Relaxed surfaces of MnO (Fm-3m)

Miller indices refer to the conventional cell with roughly a = 4.4 Å. A slab's termination, or an adsorbate's site, needn't be the most stable one. Unless it was free, the lattice is the bulk crystal's, which may come from another functional.

A (100) slab with OH added as an adsorbate (HMn16O17, net moment 1 μB), relaxed in r2SCAN+U with the first 8 atoms held:
34
Lattice="-6.3237 0 0 -3.1618 -6.2396 0 0 0 20.9416" pbc="T T F"
O -7.912 -4.67 5.908
O -4.75 -4.671 5.908
Mn -6.332 -3.122 5.924
Mn -3.17 -3.122 5.924
O -4.738 -1.55 5.909
O -1.576 -1.551 5.91
Mn -3.167 -0.002 5.924
Mn -0.005 -0.002 5.924
O -6.336 -6.177 8.114
O -3.146 -6.172 8.113
Mn -7.903 -4.627 8.1
Mn -4.745 -4.622 8.106
O -6.341 -3.082 8.107
O -3.151 -3.079 8.111
Mn -4.746 -1.51 8.111
Mn -1.583 -1.506 8.108
Mn -3.17 -6.152 10.322
Mn -6.307 -6.143 10.33
O -4.747 -4.586 10.297
Mn -6.32 -3.022 10.343
Mn -3.187 -3.019 10.329
O -4.752 -1.454 10.296
O -1.564 -1.483 10.297
O -7.904 -4.575 10.506
O -6.088 -6.172 12.461
O -9.261 -6.026 12.46
Mn -4.726 -4.546 12.533
O -6.57 -3.091 12.509
O -3.396 -2.911 12.467
Mn -1.632 -1.522 12.527
Mn -4.672 -1.302 12.534
Mn -7.909 -4.551 12.571
O -7.959 -4.622 14.403
H -7.292 -4.024 14.757

A (100) slab with OH added as an adsorbate (HMn16O17, net moment 1 μB), relaxed in r2SCAN+U with the first 8 atoms held:
34
Lattice="-6.3237 0 0 -3.1618 -6.2396 0 0 0 20.9416" pbc="T T F"
O -7.912 -4.67 5.908
O -4.75 -4.671 5.908
Mn -6.332 -3.122 5.924
Mn -3.17 -3.122 5.924
O -4.738 -1.55 5.909
O -1.576 -1.551 5.91
Mn -3.167 -0.002 5.924
Mn -0.005 -0.002 5.924
O -6.339 -6.178 8.115
O -3.149 -6.173 8.11
Mn -7.907 -4.629 8.1
Mn -4.748 -4.623 8.106
O -6.342 -3.083 8.109
O -3.151 -3.081 8.112
Mn -4.746 -1.513 8.113
Mn -1.584 -1.507 8.108
Mn -3.171 -6.15 10.317
Mn -6.307 -6.142 10.33
O -4.758 -4.583 10.3
Mn -6.323 -3.027 10.344
Mn -3.186 -3.019 10.336
O -4.747 -1.459 10.299
O -1.559 -1.484 10.297
O -7.919 -4.582 10.507
O -9.291 -6.071 12.45
O -6.09 -6.177 12.464
Mn -4.772 -4.524 12.538
O -6.591 -3.129 12.512
O -3.386 -2.938 12.473
Mn -1.563 -1.482 12.518
Mn -4.622 -1.286 12.537
Mn -7.963 -4.555 12.572
O -8.006 -4.686 14.398
H -7.358 -4.09 14.789

A (100) slab with O added as an adsorbate (Mn16O17, net moment 2 μB), relaxed in r2SCAN+U with the first 8 atoms held:
33
Lattice="-6.3237 0 0 -3.1618 -6.2396 0 0 0 20.9416" pbc="T T F"
O -7.912 -4.67 5.908
O -4.75 -4.671 5.908
Mn -6.332 -3.122 5.924
Mn -3.17 -3.122 5.924
O -4.738 -1.55 5.909
O -1.576 -1.551 5.91
Mn -3.167 -0.002 5.924
Mn -0.005 -0.002 5.924
O -6.341 -6.177 8.115
O -3.144 -6.177 8.111
Mn -7.912 -4.624 8.106
Mn -4.743 -4.624 8.105
O -6.334 -3.079 8.101
O -3.161 -3.078 8.111
Mn -4.743 -1.516 8.119
Mn -1.584 -1.506 8.101
Mn -6.306 -6.139 10.309
Mn -3.16 -6.126 10.317
O -4.793 -4.579 10.305
Mn -6.337 -3.023 10.309
O -4.7 -1.466 10.342
O -1.539 -1.482 10.261
Mn -3.185 -3.027 10.358
O -7.95 -4.579 10.46
O -2.809 -0.049 12.381
O -9.234 -6.128 12.452
O -6.661 -3.115 12.467
O -3.397 -3.143 12.538
Mn -1.328 -1.366 12.494
Mn -8.153 -4.471 12.646
Mn -5.035 -4.475 12.583
Mn -4.483 -1.246 12.583
O -7.453 -5.081 14.063

A (100) slab with O added as an adsorbate (Mn16O17), relaxed in r2SCAN+U with the first 8 atoms held:
33
Lattice="-6.3237 0 0 -3.1618 -6.2396 0 0 0 20.9416" pbc="T T F"
O -7.912 -4.67 5.908
O -4.75 -4.671 5.908
Mn -6.332 -3.122 5.924
Mn -3.17 -3.122 5.924
O -4.738 -1.55 5.909
O -1.576 -1.551 5.91
Mn -3.167 -0.002 5.924
Mn -0.005 -0.002 5.924
O -6.32 -6.189 8.114
O -3.17 -6.187 8.106
Mn -7.901 -4.626 8.101
Mn -4.751 -4.627 8.112
O -6.326 -3.067 8.112
O -3.165 -3.068 8.108
Mn -4.741 -1.508 8.102
Mn -1.586 -1.512 8.111
Mn -6.326 -6.146 10.342
Mn -3.17 -6.146 10.292
O -7.917 -4.571 10.304
Mn -6.324 -3.016 10.337
Mn -3.162 -3.036 10.317
O -4.759 -1.48 10.31
O -4.729 -4.595 10.362
O -1.567 -1.456 10.372
O -9.147 -6.104 12.515
O -6.423 -6.113 12.457
Mn -7.829 -4.45 12.509
O -6.321 -2.96 12.548
O -3.167 -3.02 12.532
Mn -4.674 -1.509 12.527
Mn -4.82 -4.504 12.598
Mn -1.696 -1.47 12.621
O -3.913 -6.111 13.55

A (100) slab with O added as an adsorbate (Mn16O17, net moment 2 μB), relaxed in r2SCAN+U with the first 8 atoms held:
33
Lattice="-6.3237 0 0 -3.1618 -6.2396 0 0 0 20.9416" pbc="T T F"
O -7.912 -4.67 5.908
O -4.75 -4.671 5.908
Mn -6.332 -3.122 5.924
Mn -3.17 -3.122 5.924
O -4.738 -1.55 5.909
O -1.576 -1.551 5.91
Mn -3.167 -0.002 5.924
Mn -0.005 -0.002 5.924
O -6.343 -6.18 8.115
O -3.145 -6.179 8.112
Mn -7.91 -4.627 8.104
Mn -4.747 -4.628 8.107
O -6.335 -3.079 8.103
O -3.159 -3.079 8.11
Mn -4.744 -1.514 8.118
Mn -1.584 -1.5 8.105
Mn -6.315 -6.133 10.33
Mn -3.155 -6.123 10.324
O -4.787 -4.586 10.304
Mn -6.342 -3.027 10.31
Mn -3.173 -3.027 10.332
O -4.706 -1.476 10.341
O -1.545 -1.474 10.274
O -7.948 -4.579 10.467
O -9.235 -6.126 12.45
O -3.38 -3.157 12.508
O -6.632 -3.112 12.457
Mn -1.327 -1.36 12.507
Mn -4.494 -1.277 12.545
O -2.837 -0.045 12.45
Mn -5.011 -4.491 12.557
Mn -8.179 -4.424 12.679
O -7.674 -4.852 14.188

A (100) slab with O added as an adsorbate (Mn16O17, net moment 2 μB), relaxed in r2SCAN+U with the first 8 atoms held:
33
Lattice="-6.3237 0 0 -3.1618 -6.2396 0 0 0 20.9416" pbc="T T F"
O -7.912 -4.67 5.908
O -4.75 -4.671 5.908
Mn -6.332 -3.122 5.924
Mn -3.17 -3.122 5.924
O -4.738 -1.55 5.909
O -1.576 -1.551 5.91
Mn -3.167 -0.002 5.924
Mn -0.005 -0.002 5.924
O -6.339 -6.18 8.11
O -3.151 -6.174 8.122
Mn -7.907 -4.629 8.104
Mn -4.749 -4.623 8.105
O -6.342 -3.083 8.106
O -3.153 -3.079 8.109
Mn -4.746 -1.513 8.112
Mn -1.586 -1.508 8.106
Mn -3.172 -6.152 10.316
Mn -6.308 -6.144 10.329
O -4.759 -4.586 10.294
Mn -6.323 -3.027 10.336
Mn -3.187 -3.021 10.331
O -4.749 -1.459 10.296
O -1.555 -1.477 10.292
O -7.934 -4.594 10.487
O -9.322 -6.09 12.42
O -6.111 -6.179 12.455
Mn -4.781 -4.521 12.54
O -6.557 -3.114 12.487
O -3.366 -2.946 12.463
Mn -1.574 -1.491 12.523
Mn -4.637 -1.306 12.533
Mn -7.95 -4.548 12.573
O -8.067 -4.749 14.273

A (100) slab with O2H added as an adsorbate (HMn16O18, net moment 1 μB), relaxed in r2SCAN+U with the first 8 atoms held:
35
Lattice="-6.3237 0 0 -3.1618 -6.2396 0 0 0 20.9416" pbc="T T F"
O -7.912 -4.67 5.908
O -4.75 -4.671 5.908
Mn -6.332 -3.122 5.924
Mn -3.17 -3.122 5.924
O -4.738 -1.55 5.909
O -1.576 -1.551 5.91
Mn -3.167 -0.002 5.924
Mn -0.005 -0.002 5.924
O -6.336 -6.17 8.105
O -3.152 -6.18 8.116
Mn -7.913 -4.629 8.1
Mn -4.738 -4.622 8.104
O -6.341 -3.08 8.109
O -3.149 -3.08 8.109
Mn -4.741 -1.507 8.112
Mn -1.58 -1.508 8.109
Mn -6.297 -6.143 10.3
O -4.732 -4.584 10.304
Mn -6.29 -3.021 10.312
O -1.601 -1.482 10.309
O -4.732 -1.45 10.288
Mn -3.194 -6.13 10.353
Mn -3.173 -3.036 10.358
O -7.909 -4.579 10.492
O -6.542 -6.039 12.41
O -6.108 -2.896 12.435
O -3.375 -6.173 12.512
Mn -7.81 -4.532 12.54
O -2.897 -3.144 12.528
Mn -1.541 -1.526 12.523
Mn -4.822 -1.292 12.483
Mn -4.741 -4.547 12.657
O -7.551 -4.475 14.409
O -6.134 -4.621 14.708
H -5.986 -3.782 15.167

A (100) slab with O2H added as an adsorbate (HMn16O18, net moment 1 μB), relaxed in r2SCAN+U with the first 8 atoms held:
35
Lattice="-6.3237 0 0 -3.1618 -6.2396 0 0 0 20.9416" pbc="T T F"
O -7.912 -4.67 5.908
O -4.75 -4.671 5.908
Mn -6.332 -3.122 5.924
Mn -3.17 -3.122 5.924
O -4.738 -1.55 5.909
O -1.576 -1.551 5.91
Mn -3.167 -0.002 5.924
Mn -0.005 -0.002 5.924
O -6.266 -6.208 8.043
O -9.313 -6.063 8.043
Mn -7.925 -4.628 8.026
O -6.51 -3.221 8.037
O -3.22 -3.062 8.044
Mn -4.747 -4.618 8.119
Mn -4.696 -1.476 8.119
Mn -1.62 -1.529 8.12
O -7.908 -4.596 9.933
O -4.76 -1.499 10.22
O -1.573 -1.478 10.23
Mn -6.313 -6.114 10.329
O -4.725 -4.601 10.252
Mn -3.154 -6.113 10.399
Mn -3.161 -3.061 10.391
Mn -6.333 -3.046 10.356
O -6.373 -6.187 12.385
O -6.283 -2.935 12.409
O -3.196 -6.108 12.508
O -3.102 -3.029 12.507
Mn -4.756 -1.398 12.495
Mn -1.591 -1.422 12.517
Mn -4.778 -4.538 12.706
Mn -7.876 -4.532 13.006
O -5.632 -4.753 14.738
O -7.097 -4.595 14.852
H -5.349 -4.211 15.483

A (100) slab with O2H added as an adsorbate (HMn16O18, net moment 1 μB), relaxed in r2SCAN+U with the first 8 atoms held:
35
Lattice="-6.3237 0 0 -3.1618 -6.2396 0 0 0 20.9416" pbc="T T F"
O -7.912 -4.67 5.908
O -4.75 -4.671 5.908
Mn -6.332 -3.122 5.924
Mn -3.17 -3.122 5.924
O -4.738 -1.55 5.909
O -1.576 -1.551 5.91
Mn -3.167 -0.002 5.924
Mn -0.005 -0.002 5.924
O -3.162 -6.19 8.081
Mn -7.932 -4.608 8.108
Mn -4.727 -4.61 8.095
O -6.314 -3.07 8.099
O -3.174 -3.063 8.101
Mn -4.765 -1.516 8.104
Mn -1.563 -1.514 8.113
O -6.327 -6.171 8.231
Mn -6.323 -6.144 10.254
O -4.895 -4.706 10.266
O -7.971 -4.577 10.28
Mn -6.367 -3.086 10.337
O -1.507 -1.502 10.253
O -4.567 -1.35 10.262
Mn -3.16 -6.116 10.356
Mn -3.139 -3.017 10.374
O -6.28 -6.195 12.111
O -6.27 -2.921 12.43
O -3.204 -6.116 12.481
O -3.169 -2.974 12.505
Mn -4.734 -1.366 12.538
Mn -1.53 -1.434 12.481
Mn -4.795 -4.536 12.649
Mn -7.952 -4.513 12.732
O -7.264 -5.248 14.502
O -5.784 -5.178 14.545
H -5.658 -4.72 15.384

A (100) slab with O2H added as an adsorbate (HMn16O18, net moment 1 μB), relaxed in r2SCAN+U with the first 8 atoms held:
35
Lattice="-6.3237 0 0 -3.1618 -6.2396 0 0 0 20.9416" pbc="T T F"
O -7.912 -4.67 5.908
O -4.75 -4.671 5.908
Mn -6.332 -3.122 5.924
Mn -3.17 -3.122 5.924
O -4.738 -1.55 5.909
O -1.576 -1.551 5.91
Mn -3.167 -0.002 5.924
Mn -0.005 -0.002 5.924
O -3.166 -6.19 8.087
Mn -7.932 -4.602 8.118
Mn -4.73 -4.605 8.093
O -6.32 -3.073 8.1
O -3.171 -3.064 8.1
Mn -4.767 -1.524 8.105
Mn -1.564 -1.523 8.11
O -6.332 -6.177 8.224
Mn -6.33 -6.15 10.231
O -4.866 -4.672 10.25
Mn -3.149 -6.148 10.342
O -7.948 -4.586 10.298
O -1.541 -1.512 10.26
O -4.616 -1.379 10.275
Mn -6.341 -3.05 10.371
Mn -3.156 -3.016 10.38
O -6.267 -6.156 12.053
O -3.295 -6.129 12.45
Mn -4.772 -4.556 12.538
O -6.297 -3.011 12.513
O -3.164 -2.995 12.525
Mn -1.569 -1.455 12.501
Mn -7.936 -4.587 12.692
Mn -4.735 -1.343 12.729
O -7.632 -6.032 14.257
O -6.192 -5.954 14.615
H -6.266 -5.851 15.572
